Relaxed structures: P6422 TaSi2(10-10) on Pnma Ca3SiO(001)

2 cells of TaSi2(10-10) on 1 of Ca3SiO(001), with [0001] along [100]; the film is strained by +1.2% and −1.7% in the plane and +0.1% along its normal. The learned potential PET-MAD placed the film on the substrate, for up to three pairs of terminations. DFT then relaxed up to 6 Å on each side of the interface, with the rest of the substrate held and the rest of the film rigid, and the same atoms of each slab alone.

The interface (42 Ca, 14 O, 50 Si and 18 Ta atoms), relaxed in r2SCAN+rVV10:
124
Lattice="6.6321 0 0 0 9.3745 0 0 0 48" pbc="T T F"
Ca 1.152 0.004 6.505
Ca 1.152 4.689 6.504
Ca 3.467 7.03 7.574
O 3.128 4.707 7.701
O 3.129 9.352 7.702
Ca 3.38 2.344 7.754
Si 0.096 2.345 7.875
Si 0.126 7.03 7.94
Ca 5.114 4.732 9.161
Ca 5.112 9.329 9.162
Ca 1.83 4.803 9.592
Ca 1.83 9.254 9.592
Ca 6.631 2.343 10.891
Si 3.334 2.347 11.045
Si 3.387 7.031 11.048
O 0.003 0.012 11.065
O 0.004 4.675 11.064
Ca 6.562 7.031 11.195
Ca 1.614 0.155 12.738
Ca 4.93 0.155 12.65
Ca 1.614 4.532 12.738
Ca 4.93 4.532 12.65
Ca 3.313 7.031 14.139
O 3.316 0 14.357
Si 6.616 2.344 14.354
O 3.316 4.687 14.357
Si 0.016 7.031 14.36
Ca 3.319 2.344 14.575
Ca 5.019 4.842 15.976
Ca 5.019 9.219 15.976
Ca 1.702 4.842 16.064
Ca 1.702 9.219 16.064
Ca 0.003 2.344 17.465
O 0 0 17.683
Si 3.3 2.344 17.686
O 0 4.687 17.683
Si 3.333 7.031 17.68
Ca 6.629 7.031 17.901
Ca 4.93 0.155 19.302
Ca 4.93 4.532 19.302
Ca 1.614 0.155 19.39
Ca 1.614 4.532 19.39
Ca 3.313 7.031 20.791
O 3.316 0 21.009
Si 6.616 2.344 21.006
O 3.316 4.687 21.009
Si 0.016 7.031 21.012
Ca 3.319 2.344 21.227
Ca 5.019 4.842 22.628
Ca 5.019 9.219 22.628
Ca 1.702 4.842 22.716
Ca 1.702 9.219 22.716
Ca 0.064 2.341 24.181
Si 3.245 2.34 24.277
O 6.618 4.695 24.339
Si 3.308 7.029 24.296
O 6.619 9.362 24.339
Ca 0.011 7.029 24.508
Ca 4.727 0.1 25.754
Ca 4.727 4.569 25.752
Ca 1.508 0.064 26.232
Ca 1.506 4.622 26.227
O 3.386 0.011 27.503
O 3.385 4.66 27.5
Si 6.58 2.347 27.586
Si 0.002 7.036 27.598
Ca 3.105 7.034 27.853
Ca 3.091 2.356 28.017
Ca 5.127 0.019 28.908
Ca 5.126 4.747 28.905
Ta 0.325 2.145 30.179
Ta 0.338 6.835 30.193
Si 2.522 1.031 30.807
Si 2.555 5.743 30.769
Si 4.591 7.472 30.817
Si 4.65 2.866 30.886
Si 0.353 4.454 31.349
Si 0.354 9.145 31.353
Ta 2.507 3.266 32.247
Ta 2.504 7.95 32.25
Ta 4.716 0.762 32.286
Ta 4.721 5.442 32.298
Si 0.295 2.035 32.956
Si 0.295 6.721 32.961
Si 2.485 0.942 33.617
Si 4.736 3.087 33.629
Si 2.485 5.627 33.617
Si 4.737 7.779 33.62
Ta 0.293 4.371 34.264
Ta 0.291 9.06 34.262
Si 2.513 3.155 34.945
Si 2.513 7.844 34.946
Si 4.702 0.882 34.953
Si 4.703 5.57 34.956
Si 0.294 2.025 35.6
Si 0.294 6.713 35.599
Ta 2.511 0.852 36.367
Ta 4.707 3.197 36.368
Ta 2.511 5.539 36.367
Ta 4.707 7.884 36.368
Si 0.296 4.367 37.128
Si 0.296 9.054 37.128
Si 4.734 0.811 37.747
Si 2.488 3.236 37.75
Si 4.734 5.498 37.747
Si 2.488 7.923 37.75
Ta 0.292 2.024 38.393
Ta 0.292 6.711 38.393
Si 2.521 0.775 39.023
Si 4.697 3.273 39.022
Si 2.521 5.463 39.023
Si 4.697 7.96 39.022
Si 0.293 4.364 39.814
Si 0.293 9.051 39.814
Ta 4.709 0.91 40.447
Ta 4.709 5.597 40.447
Ta 2.513 3.138 40.451
Ta 2.513 7.825 40.451
Si 0.293 2.022 41.147
Si 0.293 6.709 41.147
Si 2.299 0.691 41.609
Si 4.932 3.358 41.612
Si 2.299 5.378 41.609
Si 4.932 8.045 41.612

The strained slab of P6422 TaSi2(10-10) alone (36 Si and 18 Ta atoms), relaxed in r2SCAN+rVV10:
54
Lattice="6.6321 0 0 0 9.3745 0 0 0 25.6" pbc="T T F"
Ta 0.274 2.003 7.178
Ta 0.274 6.69 7.178
Si 2.484 0.941 7.532
Si 4.697 3.064 7.528
Si 2.484 5.628 7.533
Si 4.696 7.751 7.528
Si 0.277 4.346 8.219
Si 0.277 9.033 8.219
Ta 4.699 0.813 8.971
Ta 2.488 3.195 8.971
Ta 4.699 5.5 8.971
Ta 2.488 7.882 8.971
Si 0.278 2.004 9.786
Si 0.277 6.691 9.786
Si 4.712 3.112 10.35
Si 4.712 7.8 10.35
Si 2.475 0.895 10.35
Si 2.475 5.582 10.35
Ta 0.277 4.347 11.057
Ta 0.277 9.035 11.057
Si 4.683 0.878 11.675
Si 2.504 3.13 11.675
Si 4.683 5.565 11.675
Si 2.504 7.817 11.675
Si 0.277 2.004 12.376
Si 0.277 6.691 12.376
Ta 2.495 0.831 13.11
Ta 4.691 3.176 13.112
Ta 2.495 5.519 13.11
Ta 4.691 7.864 13.112
Si 0.28 4.346 13.872
Si 0.28 9.034 13.872
Si 4.718 0.791 14.491
Si 2.472 3.215 14.494
Si 4.718 5.478 14.491
Si 2.472 7.903 14.494
Ta 0.276 2.003 15.137
Ta 0.276 6.691 15.137
Si 2.505 0.755 15.767
Si 4.681 3.253 15.766
Si 2.505 5.442 15.767
Si 4.681 7.94 15.766
Si 0.277 4.343 16.558
Si 0.277 9.031 16.558
Ta 4.693 0.889 17.191
Ta 2.497 3.118 17.195
Ta 4.693 5.577 17.191
Ta 2.497 7.805 17.195
Si 0.277 2.001 17.89
Si 0.277 6.689 17.89
Si 2.283 0.67 18.353
Si 4.916 3.337 18.355
Si 2.283 5.357 18.353
Si 4.916 8.025 18.355

The interface (42 Ca, 14 O, 50 Si and 18 Ta atoms), relaxed in r2SCAN+rVV10:
124
Lattice="6.6321 0 0 0 9.3745 0 0 0 50.4" pbc="T T F"
Ca 5.509 0.002 7.688
Ca 5.507 4.69 7.686
Ca 3.151 7.032 8.734
Ca 3.257 2.344 8.926
O 3.513 4.712 8.877
O 3.512 9.352 8.879
Si 6.549 2.344 9.07
Si 6.537 7.031 9.128
Ca 1.56 4.731 10.4
Ca 1.562 9.33 10.402
Ca 4.836 4.816 10.742
Ca 4.836 9.242 10.742
Ca 0.013 2.344 12.085
Si 3.271 2.345 12.238
Si 3.259 7.034 12.247
O 6.618 0.011 12.264
O 6.618 4.675 12.265
Ca 0.081 7.031 12.396
Ca 4.93 0.155 13.848
Ca 4.93 4.532 13.848
Ca 1.614 0.155 13.936
Ca 1.614 4.532 13.936
Ca 3.313 7.031 15.338
O 3.316 0 15.555
Si 6.616 2.344 15.552
O 3.316 4.687 15.555
Si 0.016 7.031 15.558
Ca 3.319 2.344 15.773
Ca 5.019 4.842 17.174
Ca 5.019 9.219 17.174
Ca 1.702 4.842 17.262
Ca 1.702 9.219 17.262
Ca 0.003 2.344 18.664
O 0 0 18.881
Si 3.3 2.344 18.884
O 0 4.687 18.881
Si 3.333 7.031 18.878
Ca 6.629 7.031 19.099
Ca 4.93 0.155 20.5
Ca 4.93 4.532 20.5
Ca 1.614 0.155 20.588
Ca 1.614 4.532 20.588
Ca 3.313 7.031 21.99
O 3.316 0 22.207
Si 6.616 2.344 22.204
O 3.316 4.687 22.207
Si 0.016 7.031 22.21
Ca 3.319 2.344 22.425
Ca 5.019 4.842 23.826
Ca 5.019 9.219 23.826
Ca 1.702 4.842 23.914
Ca 1.702 9.219 23.914
Ca 6.568 2.348 25.374
Si 3.387 2.349 25.481
O 0.03 4.7 25.537
Si 3.361 7.034 25.51
O 0.031 9.37 25.537
Ca 6.617 7.034 25.713
Ca 1.885 0.133 26.997
Ca 1.883 4.578 27
Ca 5.105 0.071 27.392
Ca 5.101 4.626 27.395
O 3.257 0.034 28.715
O 3.253 4.677 28.719
Si 0.053 2.348 28.796
Si 0.007 7.032 28.807
Ca 3.547 7.032 29.062
Ca 3.563 2.336 29.242
Ca 1.514 4.677 30.131
Ca 1.515 9.321 30.122
Ta 6.316 2.551 31.394
Ta 6.312 7.233 31.409
Si 4.12 3.667 32.027
Si 2.077 6.627 32.007
Si 4.092 8.325 31.984
Si 1.987 1.826 32.107
Si 6.29 0.242 32.559
Si 6.282 4.924 32.573
Ta 4.135 1.427 33.463
Ta 1.923 3.933 33.505
Ta 4.135 6.12 33.47
Ta 1.921 8.63 33.518
Si 6.345 2.658 34.173
Si 6.347 7.35 34.176
Si 1.905 1.609 34.847
Si 4.157 3.753 34.834
Si 1.903 6.291 34.836
Si 4.158 8.444 34.835
Ta 6.349 0.325 35.483
Ta 6.351 5.01 35.478
Si 4.128 1.54 36.162
Si 1.94 3.813 36.172
Si 4.129 6.226 36.164
Si 1.939 8.499 36.176
Si 6.347 2.671 36.818
Si 6.347 7.357 36.816
Ta 1.933 1.499 37.584
Ta 4.13 3.844 37.586
Ta 1.933 6.186 37.584
Ta 4.13 8.531 37.586
Si 6.35 0.327 38.346
Si 6.35 5.014 38.346
Si 4.156 1.458 38.965
Si 1.911 3.883 38.968
Si 4.156 6.145 38.965
Si 1.911 8.57 38.968
Ta 6.346 2.671 39.611
Ta 6.346 7.358 39.611
Si 1.944 1.422 40.241
Si 4.12 3.92 40.24
Si 1.944 6.109 40.241
Si 4.12 8.607 40.24
Si 6.348 0.324 41.032
Si 6.348 5.011 41.032
Ta 4.131 1.557 41.665
Ta 1.936 3.785 41.669
Ta 4.131 6.244 41.665
Ta 1.936 8.472 41.669
Si 6.348 2.669 42.364
Si 6.348 7.356 42.364
Si 1.722 1.337 42.827
Si 4.354 4.005 42.83
Si 1.722 6.024 42.827
Si 4.354 8.692 42.83

The interface (42 Ca, 14 O, 50 Si and 18 Ta atoms), relaxed in r2SCAN+rVV10:
124
Lattice="6.6321 0 0 0 9.3745 0 0 0 50.4" pbc="T T F"
Ca 5.651 0.018 7.654
Ca 1.009 4.676 7.666
Ca 3.315 7.035 8.731
O 3.01 4.701 8.832
O 3.633 9.357 8.822
Ca 3.313 2.338 8.888
Si 0.01 2.345 9.053
Si 0.014 7.04 9.093
Ca 5.03 4.746 10.35
Ca 1.641 9.314 10.404
Ca 1.762 4.786 10.734
Ca 4.912 9.264 10.694
Ca 0.006 2.345 12.059
O 0.01 0.011 12.238
Si 3.304 2.343 12.2
O 6.614 4.675 12.235
Si 3.326 7.037 12.204
Ca 0.006 7.029 12.373
Ca 4.93 0.155 13.817
Ca 4.93 4.532 13.817
Ca 1.614 0.155 13.905
Ca 1.614 4.532 13.905
Ca 3.313 7.031 15.306
O 3.316 0 15.524
Si 6.616 2.344 15.521
O 3.316 4.687 15.524
Si 0.016 7.031 15.527
Ca 3.319 2.344 15.741
Ca 5.019 4.842 17.143
Ca 5.019 9.219 17.143
Ca 1.702 4.842 17.231
Ca 1.702 9.219 17.231
Ca 0.003 2.344 18.632
O 0 0 18.85
O 0 4.687 18.85
Si 3.333 7.031 18.847
Si 3.3 2.344 18.853
Ca 6.629 7.031 19.067
Ca 4.93 0.155 20.469
Ca 4.93 4.532 20.469
Ca 1.614 0.155 20.557
Ca 1.614 4.532 20.557
Ca 3.313 7.031 21.958
O 3.316 0 22.176
Si 6.616 2.344 22.173
O 3.316 4.687 22.176
Si 0.016 7.031 22.179
Ca 3.319 2.344 22.393
Ca 5.019 4.842 23.795
Ca 5.019 9.219 23.795
Ca 1.702 4.842 23.883
Ca 1.702 9.219 23.883
Ca 6.631 2.346 25.304
Si 3.316 2.338 25.425
O 0.015 0.003 25.504
O 6.631 4.687 25.507
Si 3.333 7.037 25.498
Ca 6.631 7.032 25.713
Ca 4.755 4.53 26.906
Ca 1.847 0.173 26.951
Ca 5.048 0.12 27.374
Ca 1.562 4.568 27.42
O 3.194 0.032 28.69
O 3.447 4.658 28.683
Si 0.001 2.334 28.836
Si 0.001 7.04 28.756
Ca 3.326 7.034 28.926
Ca 3.326 2.342 29.351
Ca 5.228 4.791 30.003
Ca 1.426 9.266 30.028
Ta 6.625 7.037 31.419
Ta 6.631 2.348 31.454
Si 2.267 6.08 31.98
Si 4.354 8.002 31.979
Si 2.223 1.432 32.202
Si 4.408 3.277 32.2
Si 0.051 4.713 32.613
Si 6.568 9.361 32.613
Ta 4.426 1.109 33.533
Ta 2.199 3.597 33.533
Ta 4.412 5.796 33.46
Ta 2.21 8.283 33.464
Si 6.629 2.352 34.228
Si 6.627 7.039 34.187
Si 2.194 5.965 34.842
Si 4.429 8.115 34.842
Si 2.184 1.265 34.879
Si 4.44 3.44 34.878
Ta 6.625 0.006 35.506
Ta 6.631 4.699 35.506
Si 4.409 1.216 36.194
Si 2.216 3.489 36.194
Si 4.405 5.906 36.175
Si 2.219 8.174 36.176
Si 6.628 2.353 36.848
Si 6.628 7.04 36.834
Ta 2.214 1.18 37.604
Ta 4.41 3.525 37.605
Ta 2.214 5.868 37.604
Ta 4.41 8.213 37.605
Si 6.63 0.008 38.365
Si 6.63 4.695 38.365
Si 4.436 1.14 38.984
Si 2.191 3.564 38.987
Si 4.436 5.827 38.984
Si 2.191 8.252 38.987
Ta 6.626 2.352 39.631
Ta 6.626 7.04 39.631
Si 2.224 1.104 40.261
Si 4.4 3.602 40.259
Si 2.224 5.791 40.261
Si 4.4 8.289 40.259
Si 6.628 0.005 41.051
Si 6.628 4.692 41.051
Ta 4.411 1.239 41.684
Ta 2.216 3.467 41.688
Ta 4.411 5.926 41.684
Ta 2.216 8.154 41.688
Si 6.628 2.35 42.384
Si 6.628 7.038 42.384
Si 2.002 1.019 42.846
Si 4.635 3.687 42.849
Si 2.002 5.706 42.846
Si 4.635 8.374 42.849
